Relaxed surfaces of SbNi3 (Cmcm)

Miller indices refer to the conventional cell with roughly a = 3.7 Å, b = 30.0 Å, c = 3.7 Å. A slab's termination, or an adsorbate's site, needn't be the most stable one. Unless it was free, the lattice is the bulk crystal's, which may come from another functional.

A (010) slab (12 Ni and 4 Sb atoms, net moment 0.6 μB), relaxed in r2SCAN:
16
Lattice="3.6887 0 0 0 3.6893 0 0 0 27.1401" pbc="T T F"
Sb 0 0.922 7.091
Ni 1.844 2.767 7.446
Ni 1.844 0.922 9.091
Ni 0 2.767 9.088
Sb 0 0.922 10.926
Ni 1.844 2.767 10.933
Ni 0 2.767 12.738
Ni 1.844 0.922 12.763
Ni 0 0.922 14.402
Ni 1.844 2.767 14.377
Ni 1.844 0.922 16.207
Sb 0 2.767 16.214
Ni 1.844 2.767 18.049
Ni 0 0.922 18.053
Ni 1.844 0.922 19.694
Sb 0 2.767 20.049

A (010) slab with F added as an adsorbate (1 F, 48 Ni and 16 Sb atoms, net moment 2.2 μB), relaxed in r2SCAN with the first 32 atoms held:
65
Lattice="0 7.3787 0 -7.3775 -3.6893 0 0 0 27.1401" pbc="T T F"
Sb -3.689 0.922 5.842
Sb 0 0.922 5.842
Sb -3.689 4.612 5.842
Sb 0 4.612 5.842
Ni -5.533 -0.922 6.196
Ni -1.844 -0.922 6.196
Ni -5.533 2.767 6.196
Ni -1.844 2.767 6.196
Ni -5.533 -2.767 7.841
Ni -3.689 -0.922 7.837
Ni -5.533 0.922 7.841
Ni -1.844 0.922 7.841
Ni -3.689 2.767 7.837
Ni 0 2.767 7.837
Ni -1.844 4.612 7.841
Ni 0 6.456 7.837
Ni -5.533 -0.922 9.682
Ni -1.844 -0.922 9.682
Sb -3.689 0.922 9.676
Sb 0 0.922 9.676
Ni -5.533 2.767 9.682
Ni -1.844 2.767 9.682
Sb -3.689 4.612 9.676
Sb 0 4.612 9.676
Ni -5.533 -2.767 11.513
Ni -3.689 -0.922 11.488
Ni -5.533 0.922 11.513
Ni -1.844 0.922 11.513
Ni -3.689 2.767 11.488
Ni 0 2.767 11.488
Ni -1.844 4.612 11.513
Ni 0 6.456 11.488
Ni -7.374 -2.771 13.149
Ni -5.535 -0.92 13.125
Ni -1.84 -0.92 13.128
Ni -5.535 2.766 13.127
Ni -1.845 2.765 13.129
Ni -3.69 4.609 13.15
Ni -3.688 0.926 13.154
Ni 0.001 4.612 13.158
Sb -3.699 -0.922 14.944
Ni -1.848 4.61 14.945
Sb -7.371 -0.94 14.961
Ni -5.536 0.93 14.976
Ni -1.83 0.923 14.962
Sb -7.371 2.773 14.975
Sb -3.698 2.767 14.966
Ni -5.535 4.607 14.969
Ni -5.519 -0.918 16.811
Ni -1.863 -0.93 16.762
Ni -3.67 0.921 16.795
Ni -1.844 2.766 16.783
Ni -3.709 4.619 16.791
Ni -0.027 4.593 16.777
Ni -7.307 -2.775 16.857
Ni -5.534 2.794 16.863
Ni -5.568 0.935 18.44
Ni -1.768 0.886 18.424
Ni -1.927 4.61 18.423
Ni -5.4 -2.656 18.56
Sb -3.646 -0.824 18.821
Sb -3.646 2.673 18.787
Sb -0.052 2.813 18.773
Sb -0.046 6.387 18.785
F -6.148 3.979 20.18

A (010) slab with F added as an adsorbate (1 F, 48 Ni and 16 Sb atoms, net moment 3.5 μB), relaxed in r2SCAN with the first 32 atoms held:
65
Lattice="0 7.3787 0 -7.3775 -3.6893 0 0 0 27.1401" pbc="T T F"
Sb -3.689 0.922 5.842
Sb 0 0.922 5.842
Sb -3.689 4.612 5.842
Sb 0 4.612 5.842
Ni -5.533 -0.922 6.196
Ni -1.844 -0.922 6.196
Ni -5.533 2.767 6.196
Ni -1.844 2.767 6.196
Ni -5.533 -2.767 7.841
Ni -3.689 -0.922 7.837
Ni -5.533 0.922 7.841
Ni -1.844 0.922 7.841
Ni -3.689 2.767 7.837
Ni 0 2.767 7.837
Ni -1.844 4.612 7.841
Ni 0 6.456 7.837
Ni -5.533 -0.922 9.682
Ni -1.844 -0.922 9.682
Sb -3.689 0.922 9.676
Sb 0 0.922 9.676
Ni -5.533 2.767 9.682
Ni -1.844 2.767 9.682
Sb -3.689 4.612 9.676
Sb 0 4.612 9.676
Ni -5.533 -2.767 11.513
Ni -3.689 -0.922 11.488
Ni -5.533 0.922 11.513
Ni -1.844 0.922 11.513
Ni -3.689 2.767 11.488
Ni 0 2.767 11.488
Ni -1.844 4.612 11.513
Ni 0 6.456 11.488
Ni -5.533 -0.923 13.128
Ni -3.687 0.921 13.15
Ni -0.002 0.921 13.15
Ni -5.534 2.767 13.128
Ni -1.844 2.769 13.127
Ni -1.844 6.454 13.127
Ni -3.688 4.612 13.155
Ni 0 4.612 13.155
Ni -5.537 -2.768 14.954
Sb -3.681 -0.919 14.963
Ni -5.529 0.921 14.954
Ni -1.844 0.921 14.968
Sb -3.682 2.761 14.959
Sb -0.007 2.761 14.959
Ni -1.844 4.613 14.979
Sb -0.008 6.46 14.963
Ni -5.533 -0.925 16.779
Ni -1.844 -0.917 16.833
Ni -7.354 0.919 16.798
Ni -3.648 0.922 16.808
Ni -0.041 0.922 16.808
Ni -5.533 2.764 16.779
Ni -1.844 2.766 16.822
Ni -3.712 4.609 16.798
Ni -5.614 -2.773 18.424
Ni -5.452 0.916 18.424
Ni -1.844 4.612 18.443
Ni -1.844 0.941 18.563
Sb -3.731 -0.995 18.789
Sb -7.334 -0.858 18.788
Sb -7.335 2.694 18.789
Sb -3.732 2.832 18.788
F -1.844 0.816 20.403

A (010) slab with F added as an adsorbate (1 F, 48 Ni and 16 Sb atoms, net moment 2.9 μB), relaxed in r2SCAN with the first 32 atoms held:
65
Lattice="0 7.3787 0 -7.3775 -3.6893 0 0 0 27.1401" pbc="T T F"
Sb -3.689 0.922 5.842
Sb 0 0.922 5.842
Sb -3.689 4.612 5.842
Sb 0 4.612 5.842
Ni -5.533 -0.922 6.196
Ni -1.844 -0.922 6.196
Ni -5.533 2.767 6.196
Ni -1.844 2.767 6.196
Ni -5.533 -2.767 7.841
Ni -3.689 -0.922 7.837
Ni -5.533 0.922 7.841
Ni -1.844 0.922 7.841
Ni -3.689 2.767 7.837
Ni 0 2.767 7.837
Ni -1.844 4.612 7.841
Ni 0 6.456 7.837
Ni -5.533 -0.922 9.682
Ni -1.844 -0.922 9.682
Sb -3.689 0.922 9.676
Sb 0 0.922 9.676
Ni -5.533 2.767 9.682
Ni -1.844 2.767 9.682
Sb -3.689 4.612 9.676
Sb 0 4.612 9.676
Ni -5.533 -2.767 11.513
Ni -3.689 -0.922 11.488
Ni -5.533 0.922 11.513
Ni -1.844 0.922 11.513
Ni -3.689 2.767 11.488
Ni 0 2.767 11.488
Ni -1.844 4.612 11.513
Ni 0 6.456 11.488
Ni -5.534 -0.922 13.127
Ni -1.845 -0.922 13.125
Ni -5.532 2.767 13.125
Ni -1.844 2.767 13.127
Ni -3.689 0.922 13.154
Ni 0 0.925 13.151
Ni -3.689 4.612 13.154
Ni 0 4.609 13.151
Sb -3.685 -0.922 14.972
Ni -5.529 0.923 14.954
Ni -1.848 0.922 14.954
Sb -3.692 2.767 14.972
Sb 0 2.767 14.977
Ni -5.529 4.611 14.954
Ni -1.848 4.612 14.954
Sb 0 6.456 14.959
Ni -5.523 -0.922 16.783
Ni -1.849 -0.922 16.806
Ni -3.689 0.922 16.822
Ni 0 0.907 16.774
Ni -5.528 2.767 16.806
Ni -1.854 2.767 16.783
Ni -3.689 4.612 16.822
Ni 0 4.627 16.774
Ni -5.585 -2.731 18.428
Ni -5.585 0.886 18.428
Ni -1.792 0.959 18.428
Ni -1.792 4.575 18.428
Sb -3.678 -0.922 18.808
Sb -3.699 2.767 18.808
Sb 0 6.456 18.803
Sb 0 2.767 18.936
F 0 2.767 20.901
